Relaxed surfaces of ZrSnPt (F-43m)

Miller indices refer to the conventional cell with roughly a = 6.4 Å. A slab's termination, or an adsorbate's site, needn't be the most stable one. Unless it was free, the lattice is the bulk crystal's, which may come from another functional.

A (111) slab (4 Pt, 4 Sn and 4 Zr atoms), relaxed in r2SCAN with the first 6 atoms held:
12
Lattice="4.5097 0 0 -2.2548 3.9055 0 0 0 27.8874" pbc="T T F"
Sn 2.255 1.302 11.182
Pt 0 0 12.103
Zr 0 2.604 13.023
Sn 0 0 14.864
Pt 0 2.604 15.785
Zr 2.255 1.302 16.705
Sn 0 2.604 7.71
Pt 2.255 1.302 8.46
Zr 0 0 9.304
Sn 0 2.604 18.549
Pt 2.255 1.302 19.518
Zr 0 0 20.25

A (100) slab (10 Pt, 10 Sn and 10 Zr atoms), relaxed in r2SCAN:
30
Lattice="6.3776 0 0 0 6.3776 0 0 0 30.944" pbc="T T F"
Pt 1.594 4.783 7.876
Sn 3.311 0.122 8.973
Sn 6.256 3.067 8.973
Zr 6.355 0.022 9.161
Zr 3.211 3.166 9.161
Pt 1.594 1.594 10.727
Pt 4.783 4.783 10.727
Sn 6.376 0.002 12.298
Zr 0.001 3.19 12.271
Sn 3.191 3.187 12.298
Zr 3.188 6.376 12.271
Pt 4.783 1.594 13.873
Pt 1.594 4.783 13.874
Zr 0.001 0 15.472
Sn 3.189 0 15.472
Zr 3.188 3.189 15.472
Sn 6.377 3.189 15.472
Pt 1.594 1.594 17.07
Pt 4.783 4.783 17.071
Sn 3.191 3.191 18.646
Sn 6.376 6.376 18.646
Zr 3.188 0.001 18.673
Zr 0.001 3.188 18.673
Pt 4.783 1.594 20.217
Pt 1.594 4.783 20.217
Zr 3.211 3.211 21.783
Zr 6.355 6.355 21.783
Sn 6.256 3.311 21.971
Sn 3.311 6.255 21.971
Pt 1.594 1.594 23.068

A (110) slab (7 Pt, 7 Sn and 7 Zr atoms), relaxed in r2SCAN:
21
Lattice="4.5097 0 0 0 6.3776 0 0 0 28.529" pbc="T T F"
Sn 0 3.297 7.286
Zr 0 0.015 7.592
Pt 2.255 1.573 7.663
Zr 2.255 3.164 9.71
Pt 0 4.801 9.757
Sn 2.255 6.328 9.793
Pt 2.255 1.578 12.014
Sn 0 3.18 11.998
Zr 0 6.374 12.019
Zr 2.255 3.177 14.264
Pt 0 4.775 14.264
Sn 2.255 6.363 14.264
Pt 2.255 1.578 16.515
Sn 0 3.18 16.531
Zr 0 6.374 16.51
Sn 2.255 6.328 18.736
Zr 2.255 3.164 18.819
Pt 0 4.801 18.772
Zr 0 0.015 20.937
Pt 2.255 1.573 20.866
Sn 0 3.297 21.243

A (331) slab (10 Pt, 10 Sn and 10 Zr atoms), relaxed in r2SCAN with the first 12 atoms held:
30
Lattice="4.5097 0 0 2.2548 9.8286 0 0 0 28.8997" pbc="T T F"
Sn 4.51 4.138 11.889
Pt 2.255 2.586 12.255
Zr 4.51 1.035 12.621
Sn 2.255 7.759 13.352
Pt 4.51 6.208 13.718
Zr 2.255 4.656 14.084
Sn 2.255 1.552 14.816
Pt 0 0 15.181
Zr 4.51 8.277 15.547
Sn 4.51 5.173 16.279
Pt 2.255 3.621 16.645
Zr 4.51 2.069 17.01
Sn 4.508 2.9 7.681
Pt 2.253 1.465 8.048
Zr 2.257 9.714 8.327
Sn 2.261 6.698 8.838
Pt 4.515 5.14 9.344
Zr 2.253 3.645 9.638
Sn 2.256 0.476 10.502
Pt 2.255 8.781 10.801
Zr 4.511 7.208 11.118
Sn 2.256 8.821 17.771
Pt 4.51 7.275 18.093
Zr 2.255 5.71 18.459
Sn 2.255 2.494 19.169
Pt 4.509 1.01 19.639
Zr 4.509 9.27 19.956
Pt 2.254 4.607 20.827
Sn 4.509 6.283 20.79
Zr 4.509 3.192 21.196
